Relaxed structures: amorphous SiO2/HfO2 with an oxide layer of 50% Ba and 50% Lu

Each slab has the added oxide between SiO2 below and HfO2 above. Learned potentials melted, quenched and relaxed it. DFT then relaxed only its middle, for up to 12 steps.

A slab (Ba4Hf24Lu4O106Si24), relaxed in r2SCAN:
162
Lattice="10.5 0 0 0 10.5 0 0 0 29" pbc="T T F"
O 8.751 1.072 5.043
O 0.899 1.515 5.159
O 9.747 3.645 5.25
O 7.981 8.925 5.32
O 6.188 0.344 5.52
O 9.071 6.394 5.527
O 3.649 1.097 5.574
Si 9.928 2.061 5.63
Si 7.746 10.481 5.76
O 7.373 4.471 5.899
Si 8.949 4.845 6.032
Si 2.13 1.106 6.158
Si 8.864 7.868 6.202
O 10.311 8.581 6.281
Si 5.07 1.144 6.373
O 5.533 2.681 6.539
O 1.906 10.106 6.734
Si 6.373 3.944 7.05
O 9.815 1.931 7.259
O 2.064 2.247 7.291
O 8.029 0.079 7.366
O 5.334 5.141 7.39
Si 0.784 9.171 7.418
O 9.45 4.824 7.589
O 8.181 7.773 7.687
O 4.922 0.519 7.873
O 1.421 7.861 8.103
Si 9.256 0.728 8.198
O 7.304 3.575 8.343
O 10.433 10.126 8.43
O 3.167 4.187 8.54
Si 4.35 5.271 8.659
O 3.718 6.763 8.738
Si 2.384 2.801 8.755
Si 8.565 4.49 8.894
Si 2.686 7.922 9.198
O 3.251 9.432 9.177
Si 4.181 0.312 9.307
Si 7.939 7.492 9.289
O 8.62 1.315 9.52
O 3.209 1.632 9.532
O 1 2.908 9.545
O 8.096 5.909 9.457
O 5.214 5.109 9.982
O 6.484 7.513 10.133
O 9.367 3.991 10.195
O 8.879 8.458 10.175
O 5.166 0.176 10.512
O 2.369 7.551 10.788
Si 0.14 3.248 10.855
Si 5.881 6.201 10.958
Si 8.406 1.49 11.091
O 7.202 2.513 11.4
O 9.887 1.988 11.621
Si 9.043 9.027 11.732
O 8.229 0.029 11.752
O 4.737 6.982 11.848
O 6.736 5.189 11.913
O 1.135 3.774 11.976
O 4.686 3.493 12.082
Si 6.278 3.61 12.196
Si 3.174 7.394 12.201
O 0.065 9.228 12.162
Ba 5.899 9.388 12.333
O 8.215 8.197 12.81
Ba 1.293 0.615 13.041
Lu 2.889 4.183 13.006
O 3.223 8.822 13.023
O 2.647 6.247 13.204
O 6.745 3.278 13.753
Ba 10.369 7.823 14.482
O 3.74 0.388 14.561
O 4.254 3.756 14.688
Si 3.639 9.246 14.675
Si 5.839 3.637 15.026
O 5.082 8.627 14.972
O 1.938 3.901 15.12
O 9.451 5.247 15.128
O 9.612 0.097 15.232
O 2.37 8.7 15.512
O 6.12 5.137 15.594
Ba 7.067 10.352 15.633
O 1.397 1.263 15.714
Lu 3.314 2.034 15.923
Lu 3.562 5.448 16.009
O 5.788 2.417 16.088
O 8.351 7.687 16.123
Si 10.373 1.143 16.174
O 9.656 2.65 16.247
Hf 0.405 4.511 16.252
Hf 7.936 5.77 16.301
O 1.619 6.117 16.56
O 3.882 4.08 17.646
Lu 2.19 8.065 17.584
O 9.627 5.92 17.686
O 10.28 0.884 17.816
O 7.501 4.022 17.774
O 4.019 6.677 17.79
O 4.008 9.291 17.822
O 3.978 1.427 17.861
O 0.154 8.693 17.855
O 7.142 9.206 17.937
O 7.316 1.433 18.027
O 7.04 6.616 18.058
Hf 5.581 2.634 18.209
O 0.44 3.766 18.223
Hf 8.87 7.96 18.19
Hf 9.061 2.633 18.36
Hf 5.477 8.095 18.431
Hf 3.87 5.345 19.339
Hf 3.665 0.109 19.429
Hf 7.266 0.046 19.546
Hf 7.269 5.218 19.522
Hf 0.039 5.307 19.46
O 2.068 9.249 19.481
Hf 0.353 10.317 19.491
O 5.55 4.112 19.624
O 1.961 6.089 19.69
O 8.969 9.369 19.705
O 1.926 1.224 19.949
O 5.512 1.427 19.917
O 8.949 4.061 19.867
O 8.958 6.677 19.945
O 5.488 9.398 19.907
O 8.994 1.387 19.983
O 5.388 6.635 19.963
O 0.214 0.19 21.604
O 3.715 0.185 21.602
O 7.219 0.183 21.602
O 0.221 5.44 21.609
O 3.713 5.433 21.606
O 7.215 5.434 21.604
O 0.217 2.718 21.795
O 3.716 2.711 21.799
O 7.218 2.71 21.798
O 0.218 7.966 21.798
O 3.716 7.96 21.8
O 7.218 7.96 21.799
Hf 1.964 1.599 22.084
Hf 5.466 1.597 22.086
Hf 8.968 1.598 22.087
Hf 1.966 6.847 22.093
Hf 5.466 6.847 22.089
Hf 8.969 6.849 22.088
Hf 0.217 4.184 23.19
Hf 3.716 4.182 23.189
Hf 7.217 4.182 23.187
Hf 0.218 9.436 23.188
Hf 3.717 9.433 23.186
Hf 7.218 9.433 23.187
O 1.965 0.228 23.557
O 5.466 0.226 23.558
O 8.965 0.226 23.562
O 1.965 3.034 23.613
O 5.467 3.034 23.612
O 8.969 3.034 23.615
O 1.967 5.477 23.569
O 5.465 5.475 23.562
O 8.964 5.476 23.559
O 1.967 8.287 23.616
O 5.467 8.285 23.613
O 8.968 8.285 23.615

A slab (Ba4Hf24Lu4O106Si24), relaxed in r2SCAN:
162
Lattice="10.5 0 0 0 10.5 0 0 0 30" pbc="T T F"
O 8.5 3.417 5.159
O 6.526 1.433 5.677
Si 7.221 2.867 6.078
O 3.839 0.305 6.247
O 5.876 3.805 6.291
Si 9.366 3.855 6.548
Si 5.399 0.698 6.643
O 9.153 5.465 6.7
O 0.466 3.497 6.768
O 6.089 9.77 6.911
O 1.533 9.385 7.098
Si 2.679 0.043 7.394
O 8.234 2.994 7.43
O 3.312 3.668 7.391
O 7.688 7.738 7.489
O 1.906 1.447 7.626
Si 4.943 3.433 7.602
Si 1.785 3.06 7.693
O 5.182 1.82 7.833
Si 8.811 6.591 7.821
O 10.291 7.312 8.013
Si 6.584 8.789 8.078
Si 1.046 8.331 8.277
O 2.461 7.602 8.72
O 5.242 8.067 8.701
O 3.459 9.999 8.74
O 5.672 4.279 8.781
O 8.081 5.749 9.019
O 7.314 9.8 9.127
O 1.367 3.552 9.189
Si 3.756 8.474 9.272
O 0.505 9.265 9.491
Si 6.832 4.962 9.814
Ba 5.618 1.904 10.581
O 3.237 2.338 10.642
Si 1.989 3.279 10.667
O 5.923 6.026 10.673
Si 7.699 9.374 10.691
O 7.345 3.812 10.777
O 3.655 8.609 10.873
O 9.082 8.604 10.919
Si 0.09 9.179 11.032
O 6.6 8.378 11.252
O 2.326 4.742 11.381
O 0.149 0.192 11.501
O 7.727 0.286 11.488
O 0.65 2.785 11.508
Si 6.239 6.951 11.99
O 0.91 8.242 12.047
Si 0.316 1.492 12.416
Si 4.17 8.888 12.373
O 5.082 10.279 12.356
O 0.227 5.818 12.687
Si 1.706 5.087 12.818
O 4.885 7.484 12.828
O 9.289 1.747 12.991
O 7.178 6.289 13.043
Si 8.143 0.598 13.057
Ba 8.632 4.348 13.151
Si 0.787 7.268 13.339
O 3.094 9.254 13.537
O 1.354 1.262 13.579
O 6.797 1.372 13.634
O 2.31 6.475 13.573
Si 5.308 0.693 13.717
O 4.296 1.916 13.797
O 1.76 3.912 13.863
O 8.487 9.837 13.909
O 0.065 7.713 14.646
Hf 2.552 2.289 14.771
O 5.139 10.144 14.946
Si 3.553 9.621 15.083
Lu 3.993 6.095 15.271
O 9.192 3.409 15.61
O 2.817 0.396 15.719
O 3.617 3.906 15.8
Lu 9.069 9.023 15.768
O 3.493 8.241 15.887
O 5.702 6.599 16.341
O 1.156 2.324 16.394
Si 10.336 3.312 16.7
O 8.308 7.162 16.726
O 0.334 9.584 16.73
Ba 7.143 2.274 16.884
O 0.748 4.622 17.068
O 3.171 6.075 17.24
O 8.111 10.355 17.261
Si 6.961 6.609 17.398
Ba 0.663 7.148 17.409
Lu 1.585 0.463 17.641
Hf 2.638 4.143 17.561
Lu 4.242 7.867 17.91
O 9.639 2.804 18.107
O 6.914 5.164 18.205
O 3.106 2.358 18.376
O 3.303 9.791 18.395
O 6.381 7.73 18.524
Hf 8.65 9.912 19.083
O 10.453 0.347 19.159
O 9.647 8.154 19.156
O 6.515 2.661 19.314
O 9.897 5.309 19.497
O 2.857 4.59 19.612
O 2.907 7.672 19.617
O 6.697 10.04 19.836
Hf 9.737 3.508 19.977
Hf 6.479 4.675 20.165
O 2.043 0.911 20.282
Hf 3.182 2.584 20.365
Hf 3.139 9.717 20.376
O 5.143 6.198 20.478
O 8.674 1.024 20.65
Hf 6.48 7.914 20.603
O 4.489 0.938 20.678
Hf 6.487 1.327 20.738
O 7.731 6.24 20.684
Hf 9.689 6.949 20.709
Hf 2.975 6.19 20.869
O 0.955 2.994 20.971
Hf 0.204 0.686 21.091
O 8.11 3.668 21.147
O 4.855 3.577 21.185
O 1.079 6.282 21.167
O 8.33 8.666 21.226
O 4.739 8.78 21.232
O 1.187 9.322 21.245
O 2.986 2.193 22.803
O 6.482 2.196 22.805
O 9.988 2.2 22.801
O 2.987 7.444 22.794
O 6.487 7.448 22.798
O 9.986 7.45 22.802
O 2.986 4.718 22.99
O 6.488 4.723 22.993
O 9.985 4.727 22.999
O 2.988 9.971 22.996
O 6.489 9.976 22.991
O 9.988 9.976 22.988
Hf 1.234 3.608 23.285
Hf 4.737 3.604 23.284
Hf 8.237 3.61 23.286
Hf 1.237 8.858 23.28
Hf 4.738 8.858 23.28
Hf 8.238 8.859 23.281
Hf 2.987 0.941 24.387
Hf 6.488 0.941 24.386
Hf 9.989 0.943 24.383
Hf 2.988 6.192 24.378
Hf 6.488 6.194 24.381
Hf 9.988 6.197 24.387
O 1.233 2.235 24.759
O 4.733 2.237 24.763
O 8.239 2.235 24.756
O 1.239 5.046 24.81
O 4.737 5.045 24.804
O 8.235 5.047 24.815
O 1.239 7.487 24.753
O 4.736 7.486 24.752
O 8.236 7.489 24.754
O 1.236 10.293 24.809
O 4.74 10.295 24.808
O 8.238 10.293 24.809

A slab (Ba4Hf24Lu4O106Si24), relaxed in r2SCAN:
162
Lattice="10.5 0 0 0 10.5 0 0 0 29" pbc="T T F"
O 1.021 2.878 5.195
O 8.848 3.365 5.175
O 9.662 0.844 5.325
O 8.934 8.699 5.322
O 3.728 3.622 5.36
O 1.872 5.429 5.382
O 8.555 5.945 5.404
O 5.6 1.878 5.663
Si 10.038 2.383 5.715
O 6.349 4.383 5.657
Si 2.183 3.877 5.79
Si 7.954 4.515 5.921
O 3.03 7.819 6.009
Si 5.149 3.364 6.109
Si 9.135 7.288 6.124
Si 8.817 10.15 6.057
O 4.617 9.996 6.177
O 7.244 10.468 6.174
Si 1.817 6.752 6.337
O 0.26 7.228 6.301
Si 5.798 0.552 6.553
Si 4.233 8.568 6.844
O 5.679 7.827 7.039
O 10.024 2.492 7.343
O 2.139 3.711 7.411
O 8.171 4.303 7.536
O 8.223 7.359 7.483
O 9.385 9.998 7.558
O 4.959 3.397 7.736
O 2.187 6.271 7.848
O 5.723 0.973 8.136
Si 6.803 7.678 8.208
Si 9.48 3.697 8.284
O 0.044 4.913 8.387
Si 1.66 4.864 8.443
O 3.749 8.803 8.358
O 1.15 9.013 8.356
Si 10.202 9.527 8.839
Si 4.89 2.193 8.912
O 7.077 9.111 8.981
O 6.591 6.605 9.403
Si 2.484 8.668 9.362
O 3.453 1.945 9.464
O 9.176 3.113 9.725
O 2.081 4.722 9.982
O 2.132 7.314 10.114
O 5.937 2.46 10.188
O 9.495 9.663 10.202
Si 7.801 9.424 10.396
O 2.466 9.732 10.583
O 8.386 5.336 10.944
Si 7.297 6.512 10.902
O 7.338 0.301 11.032
Si 2.351 5.978 11.025
Si 9.032 3.828 11.225
O 7.89 8.033 11.193
O 3.924 5.808 11.328
Si 6.77 1.822 11.395
Ba 1.969 2.456 11.621
O 7.912 2.837 11.885
O 4.378 8.34 11.861
O 10.352 3.742 12.033
Si 3.227 9.467 12.029
O 6.244 6.357 12.088
O 3.857 0.415 12.283
O 1.5 6.014 12.332
Si 4.705 6.776 12.375
O 6.066 1.573 12.836
O 2.186 9.05 13.233
Si 4.598 1.315 13.455
O 3.692 2.624 13.679
O 1.089 0.936 13.829
O 4.316 6.655 13.883
Lu 1.019 6.946 14.176
Si 1.146 9.916 14.308
O 10.359 8.971 14.366
O 4.584 0.522 14.826
O 9.727 6.377 14.87
Ba 8.276 1.282 14.954
Lu 2.634 1.502 15.457
Ba 4.076 4.714 15.536
Ba 4.414 8.574 15.612
O 1.892 9.947 15.761
O 2.142 6.633 15.877
Lu 8.853 8.159 15.945
O 1.878 3.278 16.009
O 7.402 3.313 15.985
Lu 8.793 4.921 16.047
O 7.385 9.743 15.973
O 7.415 6.55 16.18
O 0.246 8.362 17.519
O 2.951 1.252 17.638
O 0.196 4.867 17.554
O 0.43 1.326 17.698
O 5.68 1.321 17.699
O 8.201 1.306 17.745
O 5.582 4.856 17.726
O 5.63 8.287 17.784
O 2.88 8.38 17.839
O 2.839 4.881 17.891
Hf 1.637 6.619 17.889
Hf 6.847 3.027 18.038
Hf 1.535 3.161 17.998
O 8.102 4.833 18.039
O 8.156 8.294 17.977
Hf 1.56 10.067 18.044
Hf 6.881 10.107 18.037
Hf 6.814 6.569 18.185
Hf 4.247 1.325 19.274
Hf 9.503 1.341 19.296
Hf 4.232 4.828 19.358
Hf 9.558 4.872 19.393
O 0.173 6.604 19.443
Hf 4.233 8.328 19.37
Hf 9.557 8.322 19.38
O 0.099 3.123 19.498
O 5.346 3.073 19.504
O 0.147 10.056 19.512
O 5.356 10.088 19.507
O 5.345 6.568 19.63
O 2.817 3.027 19.703
O 8.072 2.988 19.75
O 2.819 6.626 19.738
O 2.806 10.129 19.736
O 8.103 10.127 19.745
O 8.124 6.591 19.823
O 9.226 1.334 21.435
O 9.227 4.829 21.439
O 9.227 8.335 21.436
O 3.979 1.337 21.454
O 3.977 4.835 21.453
O 3.979 8.331 21.453
O 1.451 1.333 21.641
O 6.698 1.33 21.638
O 1.452 4.83 21.644
O 6.697 4.832 21.632
O 1.454 8.335 21.643
O 6.699 8.33 21.629
Hf 2.569 3.081 21.94
Hf 7.815 3.082 21.916
Hf 2.57 6.583 21.937
Hf 7.817 6.581 21.916
Hf 2.567 10.084 21.936
Hf 7.815 10.081 21.915
Hf 5.234 1.329 23.036
Hf 10.474 1.331 23.024
Hf 5.234 4.831 23.033
Hf 10.479 4.828 23.026
Hf 5.236 8.328 23.031
Hf 10.478 8.332 23.024
O 3.94 3.085 23.413
O 6.382 3.082 23.449
O 9.184 3.08 23.391
O 3.938 6.582 23.413
O 6.383 6.581 23.447
O 9.185 6.582 23.391
O 3.938 10.084 23.408
O 6.382 10.075 23.45
O 9.182 10.087 23.39
O 1.126 3.078 23.461
O 1.125 6.581 23.453
O 1.124 10.081 23.457

A slab (Ba4Hf24Lu4O106Si24), relaxed in r2SCAN:
162
Lattice="10.5 0 0 0 10.5 0 0 0 30" pbc="T T F"
O 0.058 4.29 5.423
O 0.013 8.662 5.415
O 9.067 2.102 5.532
O 8.322 10.027 5.494
O 1.52 6.485 5.666
O 8.272 7.332 5.689
O 6.614 1.457 5.813
O 2.605 4.09 5.788
O 2.578 8.879 5.755
O 8.034 4.657 5.886
Si 9.26 3.594 6.092
Si 1.286 8.006 6.144
Si 9.034 8.709 6.065
Si 8.101 0.973 6.168
Si 1.323 4.971 6.163
O 4.821 10.1 6.178
O 4.25 2.17 6.272
O 4.728 7.453 6.309
O 4.949 4.838 6.611
Si 3.943 8.838 6.605
Si 5.319 1.043 6.668
Si 3.852 3.66 6.701
Si 8.076 6.075 6.692
Si 5.199 6.271 7.315
O 6.773 6.34 7.576
O 9.481 3.463 7.709
O 9.126 8.83 7.689
O 8.233 0.871 7.791
O 1.112 4.947 7.791
O 9.29 6.03 7.774
O 1.049 8.034 7.756
O 3.565 8.89 8.184
O 5.707 0.946 8.259
O 3.523 3.583 8.261
Si 10.117 4.784 8.413
Si 10.39 8.672 8.692
O 4.507 6.543 8.763
Si 7.152 0.854 9.01
O 1.491 1.993 9.038
O 0.439 10.143 9.008
Si 2.464 3.231 9.382
Si 4.374 8.14 9.412
O 5.865 8.49 9.726
O 7.259 2.268 9.804
Si 0.937 0.771 10
O 10.082 4.749 9.971
O 9.999 7.937 10.063
O 7.837 10.296 10.052
Ba 7.279 6.551 10.48
O 3.411 8.401 10.73
O 2.578 3.729 10.828
O 2.152 0.266 10.927
O 10.114 1.172 10.888
Si 8.719 0.34 11.307
O 5.208 2.257 11.43
Si 6.774 2.503 11.362
Si 10.207 8.235 11.664
Si 2.59 9.386 11.724
O 7.292 3.953 11.844
O 1.209 8.572 12.047
O 9.231 9.491 12.082
O 7.827 1.388 12.15
Ba 10.046 3.68 12.253
O 9.707 6.848 12.307
Lu 3.794 3.234 12.683
O 7.229 6.775 13.106
O 3.223 9.851 13.119
O 4.494 5.056 13.262
O 1.741 2.784 13.413
Si 8.738 6.645 13.643
Lu 6.498 4.682 13.801
O 5.643 2.642 14.088
O 8.813 5.1 14.189
Si 3.266 9.939 14.798
O 9.372 7.483 14.851
O 4.548 0.437 15.104
O 9.933 1.872 15.068
Hf 1.566 2.27 15.234
Si 4.87 2.019 15.346
O 1.957 0.322 15.358
O 3.345 8.505 15.425
O 3.486 2.898 15.46
Ba 3.704 6.093 15.528
O 6.28 5.002 15.886
Ba 8.849 9.681 15.952
Si 9.574 2.723 16.4
O 0.386 3.81 16.352
Lu 8.589 5.889 16.36
O 8.276 3.602 16.594
O 7.346 7.671 16.575
O 5.686 2.164 16.758
O 9.893 1.667 17.638
Hf 6.28 4.089 17.705
O 1.982 2.574 17.898
O 4.94 5.804 17.942
O 2.261 5.885 18.138
O 10.169 6.077 18.104
O 10.336 9.021 18.09
O 7.534 5.533 18.239
Hf 6.253 7.417 18.157
O 5.582 9.316 18.166
Hf 0.905 4.329 18.335
Lu 1.199 0.326 18.412
O 3.915 0.779 18.386
Hf 6.051 0.788 18.364
O 7.952 0.059 18.724
O 7.156 2.488 18.776
O 2.393 9.059 18.809
Hf 1.075 7.508 18.871
Hf 3.3 2.391 19.385
O 4.701 3.849 19.445
O 9.746 3.859 19.36
O 7.742 7.673 19.445
Hf 8.939 1.974 19.6
Hf 3.737 5.757 19.705
O 4.685 7.528 19.767
Hf 9.009 9.204 19.828
Hf 4.12 9.454 19.836
Hf 8.684 5.79 19.951
O 10.242 0.313 20.059
O 2.069 4.089 20.136
O 5.478 0.578 20.274
O 2.1 1.15 20.27
O 10.219 7.613 20.377
O 7.217 4.49 20.569
O 2.117 6.834 20.56
O 7.947 1.643 21.312
O 10.433 2.299 21.507
O 2.967 9.687 21.532
O 10.17 5.384 21.591
O 7.973 6.532 21.701
O 4.556 5.746 21.817
O 8.145 9.362 21.757
O 5.461 9.12 21.899
Hf 1.35 0.569 22.099
Hf 1.064 3.914 22.063
Hf 6.048 4.227 22.084
Hf 6.49 0.466 22.166
O 5.353 2.305 22.239
Hf 0.956 7.176 22.32
O 0.498 9.145 22.435
O 2.377 2.465 22.59
Hf 6.628 7.649 22.846
Hf 9.048 2.15 23.009
O 7.681 3.646 23.131
O 1.992 5.371 23.069
Hf 8.836 5.458 23.226
Hf 3.836 9.285 23.302
O 6.558 5.721 23.532
O 2.539 7.699 23.528
Hf 9.221 9.429 23.468
O 10.369 0.701 23.619
Hf 3.846 5.958 23.632
O 7.87 0.607 23.674
Hf 3.963 2.056 23.672
O 10.144 3.839 23.652
O 9.919 7.118 23.712
O 2.641 0.348 23.831
O 5.154 0.366 23.792
O 4.293 4.006 24.147
O 4.925 7.671 24.065
O 7.687 8.407 24.239

A slab (Ba4Hf24Lu4O106Si24), relaxed in r2SCAN:
162
Lattice="10.5 0 0 0 10.5 0 0 0 29" pbc="T T F"
O 4.976 3.59 5.123
O 7.311 4.863 5.175
O 5.118 6.359 5.183
O 6.064 8.851 5.235
O 5.819 0.955 5.324
O 8.697 2.614 5.429
O 8.28 0.032 5.456
O 0.345 1.408 5.502
O 3.318 1.573 5.601
Si 5.746 4.946 5.639
O 3.46 8.271 5.838
Si 4.845 2.131 5.875
O 9.864 5.05 5.932
Si 5.002 7.804 5.913
Si 6.719 10.214 5.86
Si 9.296 1.217 6.005
Si 8.514 4.124 5.987
Si 1.825 1.175 6.179
O 1.703 10.051 6.185
O 1.164 7.209 6.39
Si 2.095 8.552 6.665
Si 0.31 5.913 6.964
O 5.679 4.941 7.272
O 5.481 2.404 7.385
O 1.847 2.175 7.467
O 7.958 3.794 7.483
O 5.318 7.782 7.513
O 6.62 9.999 7.497
O 9.252 0.925 7.635
O 1.253 4.799 7.697
Si 6.4 3.652 7.956
O 9.771 6.56 7.989
O 7.297 6.68 8.296
O 2.117 8.838 8.263
Si 1.799 3.466 8.446
Si 5.643 9.071 8.446
O 8.858 8.914 8.664
Si 8.642 7.313 8.768
O 4.357 10.012 8.764
Si 9.011 0.032 9.014
O 3.122 4.034 9.152
Si 2.886 9.735 9.335
O 2.276 0.694 9.48
O 0.749 2.932 9.584
O 6.299 3.781 9.602
O 6.263 8.659 9.932
O 7.699 0.319 9.956
O 10.26 0.5 10.028
Lu 6.271 6.145 10.045
O 4.249 6.203 10.115
O 1.709 6.301 10.13
Si 1.069 1.454 10.214
Si 2.998 5.265 10.249
O 8.654 6.853 10.364
O 2.729 8.901 10.702
Si 7.014 9.763 11.034
Si 1.788 7.631 11.092
O 0.269 8.148 11.287
Si 6.122 3.416 11.352
O 1.795 1.869 11.63
O 4.593 2.721 11.589
O 2.633 4.405 11.611
Si 9.254 7.667 11.666
O 6.174 4.97 11.843
O 8.282 8.971 11.758
O 7.293 2.595 12.003
Si 3.058 2.904 12.141
O 6.054 10.229 12.184
O 2.53 7.067 12.403
Ba 0.123 4.577 12.715
O 9.2 6.635 12.86
O 2.804 2.796 13.706
Si 2.249 7.204 13.994
Ba 7.964 1.229 14.085
O 1.356 8.562 14.109
Ba 4.232 10.077 14.184
Ba 7.034 5.982 14.273
O 1.566 5.829 14.521
O 9.958 3.265 14.873
O 3.632 7.24 14.876
O 8.674 8.083 15.315
Lu 1.455 2.479 15.36
O 6.194 0.278 15.596
Hf 10.478 8.719 15.607
O 10.252 0.171 15.704
O 2.73 0.89 15.92
O 7.268 3.875 15.872
Hf 2.72 5.942 16.393
O 2.176 4.056 16.519
O 1.433 7.541 16.552
Hf 9.056 3.552 16.702
O 6.797 6.208 16.761
O 8.273 1.669 17.051
Lu 7.643 7.967 17.236
O 0.206 2.41 17.443
Si 2.728 0.639 17.51
Hf 6.391 0.63 17.475
O 4.402 5.53 17.518
Hf 6.213 4.464 17.633
Hf 9.894 0.547 17.739
O 5.59 2.489 17.71
O 10.173 5.084 17.675
O 9.935 8.755 17.701
O 5.938 9.028 17.814
O 1.577 10.05 17.827
O 4.165 0.159 18.029
O 2.493 1.992 18.402
O 2.066 5.983 18.42
O 8.05 10.16 18.449
Hf 1.42 3.859 18.511
Hf 1.372 8.042 18.48
O 7.978 4.213 18.585
O 8.211 7.222 19.194
O 3.165 8.077 19.248
Lu 4.346 2.365 19.49
Hf 9.24 5.468 19.454
Hf 4.835 9.153 19.459
Hf 3.946 5.831 19.558
O 10.351 0.102 19.718
O 5.452 4.34 19.706
Hf 9.092 9.002 19.736
O 2.942 4.062 19.794
O 5.576 0.483 20.041
O 0.15 4.102 20.046
O 0.142 7.499 19.989
O 5.447 7.326 20.069
O 4.229 2.218 21.678
O 9.48 2.214 21.677
O 4.232 5.711 21.673
O 9.479 5.716 21.673
O 4.229 9.227 21.67
O 9.478 9.226 21.669
O 1.505 2.216 21.876
O 6.755 2.213 21.867
O 1.502 5.713 21.87
O 6.753 5.709 21.874
O 1.502 9.217 21.866
O 6.752 9.212 21.87
Hf 0.386 0.466 22.161
Hf 5.636 0.463 22.159
Hf 0.388 3.962 22.165
Hf 5.636 3.959 22.164
Hf 0.389 7.466 22.157
Hf 5.642 7.461 22.16
Hf 2.973 2.214 23.264
Hf 8.22 2.21 23.259
Hf 2.974 5.713 23.256
Hf 8.224 5.71 23.258
Hf 2.973 9.218 23.254
Hf 8.225 9.214 23.256
O 4.262 0.466 23.632
O 9.511 0.462 23.634
O 4.264 3.965 23.636
O 9.512 3.965 23.633
O 4.266 7.467 23.626
O 9.516 7.467 23.626
O 1.82 0.463 23.688
O 7.069 0.463 23.685
O 1.824 3.967 23.691
O 7.072 3.958 23.689
O 1.827 7.465 23.679
O 7.077 7.461 23.685

A slab (Ba4Hf24Lu4O106Si24), relaxed in r2SCAN:
162
Lattice="10.5 0 0 0 10.5 0 0 0 30" pbc="T T F"
O 4.485 0.013 5.047
O 4.401 7.62 5.11
O 4.502 2.638 5.593
Si 3.951 9.093 5.646
O 2.312 8.982 5.687
O 3.802 5.15 5.789
Si 5.057 1.201 6.044
O 6.688 1.162 6.209
O 2.048 3.235 6.421
Si 3.596 3.694 6.438
Si 4.222 6.594 6.39
O 0.42 6.954 6.824
Si 1.615 8.083 6.896
O 10.227 4.294 7.047
O 8.996 0.065 7.096
O 5.656 6.439 7.133
O 4.698 9.013 7.11
O 8.428 6.353 7.322
O 2.917 7.122 7.305
Si 7.608 0.792 7.525
Si 0.862 3.185 7.522
O 4.47 0.941 7.561
Si 9.959 5.845 7.563
O 0.477 1.61 7.705
O 0.916 9.347 7.697
Si 10.395 0.1 7.958
O 4.059 3.789 7.985
Si 6.963 6.134 8.025
O 6.933 4.547 8.316
Si 5.059 10.08 8.258
O 8.03 2.126 8.396
O 6.671 10.283 8.424
O 1.39 3.783 8.948
O 10.382 5.948 9.117
Si 7.106 3.215 9.189
O 5.707 2.377 9.375
O 7.004 6.954 9.371
Si 4.372 3.33 9.51
O 10.063 10.461 9.534
O 4.362 9.749 9.656
Si 0.785 4.92 9.976
O 3.285 2.442 10.292
O 4.916 4.509 10.506
O 7.382 3.655 10.742
O 2.038 5.538 10.728
O 3.744 7.42 10.825
Si 7.119 7.298 10.924
Si 0.035 0.372 11.012
O 10.196 4.349 11.041
Si 4.543 8.797 10.982
O 6.141 8.553 11.081
O 1.635 0.621 11.176
O 9.766 1.766 11.356
O 8.582 7.744 11.392
Si 2.553 1.907 11.639
Si 6.162 4.481 11.619
O 6.639 6.034 11.834
Si 2.809 6.493 11.807
Si 10.357 3.109 12.042
Ba 6.221 1.187 12.077
O 10.074 9.776 12.064
O 1.47 2.974 12.267
O 4.242 9.595 12.304
O 1.659 7.525 12.396
Si 8.961 8.745 12.635
O 3.556 1.604 12.827
O 5.946 3.722 12.984
O 3.561 5.757 12.985
O 7.66 9.438 13.224
O 9.644 3.319 13.464
O 9.827 7.819 13.675
Si 0.955 7.652 13.842
Lu 3.176 10.238 13.994
O 7.681 1.544 14.213
Si 9.125 2.179 14.601
Ba 5.485 6.852 14.641
O 1.572 8.921 14.679
O 10.284 1.081 14.82
O 1.169 6.398 14.825
Ba 2.751 3.97 14.901
Lu 6.757 10.148 15.121
O 4.637 9.356 15.284
Ba 9.32 5.677 15.506
O 2.622 0.966 15.634
O 5.32 1.334 15.622
O 8.79 3.118 15.846
O 7.628 8.273 15.836
Lu 6.599 3.023 15.877
O 6.912 5.189 16.13
O 3.554 6.324 16.191
Hf 0.794 0.687 16.539
Lu 1.908 7.691 16.609
Hf 4.13 0.29 16.941
O 7.357 0.142 17.054
O 0.77 2.425 17.245
O 10.33 7.69 17.349
O 4.899 4.078 17.389
Hf 8.481 8.858 17.486
O 2.165 9.806 17.57
O 1.727 4.875 17.712
O 9.776 10.492 17.674
O 7.064 2.754 17.957
Hf 3.624 5.559 18.024
Hf 7.141 5.278 18.13
O 3.918 1.745 18.155
O 9.276 4.908 18.201
O 8.069 7.108 18.546
O 5.457 6.482 18.626
O 2.711 7.378 18.632
O 4.691 9.573 18.591
Hf 8.147 1.161 18.7
Hf 0.434 3.699 18.727
Hf 5.207 2.88 19.107
Hf 9.993 6.787 19.208
O 7.857 9.688 19.353
Hf 2.584 9.197 19.513
O 9.658 2.065 19.77
O 6.524 4.434 19.835
O 6.497 1.271 20.049
O 3.931 4.528 19.961
O 0.386 5.276 20.127
O 0.673 8.306 20.105
Hf 5.996 9.586 20.188
O 1.55 2.988 20.319
Hf 5.35 6.085 20.604
O 1.571 0.142 20.779
O 4.281 2.055 20.811
O 6.469 7.798 21.026
O 3.987 9.644 21.026
O 9.261 6.991 21.167
Hf 0.396 1.722 21.451
O 3.79 6.895 21.532
Hf 3.038 3.483 21.667
Hf 10.426 8.718 22.031
Hf 5.743 1.765 22.14
Hf 0.044 5.303 22.101
O 6.468 5.471 22.158
O 6.572 10.199 22.173
O 2.027 5.069 22.317
O 10.121 3.403 22.599
Hf 7.793 7.021 22.634
Hf 2.931 10.478 22.552
O 10.079 0.235 22.695
O 2.179 1.906 22.725
O 4.812 3.53 22.827
O 7.601 2.11 22.89
O 1.645 9.033 22.856
O 0.559 6.944 23.104
Hf 2.65 7.102 23.108
O 8.857 5.443 23.34
O 8.735 8.7 23.251
O 4.647 0.721 23.376
Hf 8.369 0.359 23.811
Hf 5.454 5.243 23.85
O 3.767 8.835 23.808
Hf 5.687 9.286 23.79
Hf 8.493 3.486 24.025
O 6.252 7.314 23.96
O 3.7 5.975 24.352
O 6.839 4.244 24.824
O 9.091 1.83 24.929
O 6.927 10.167 24.98
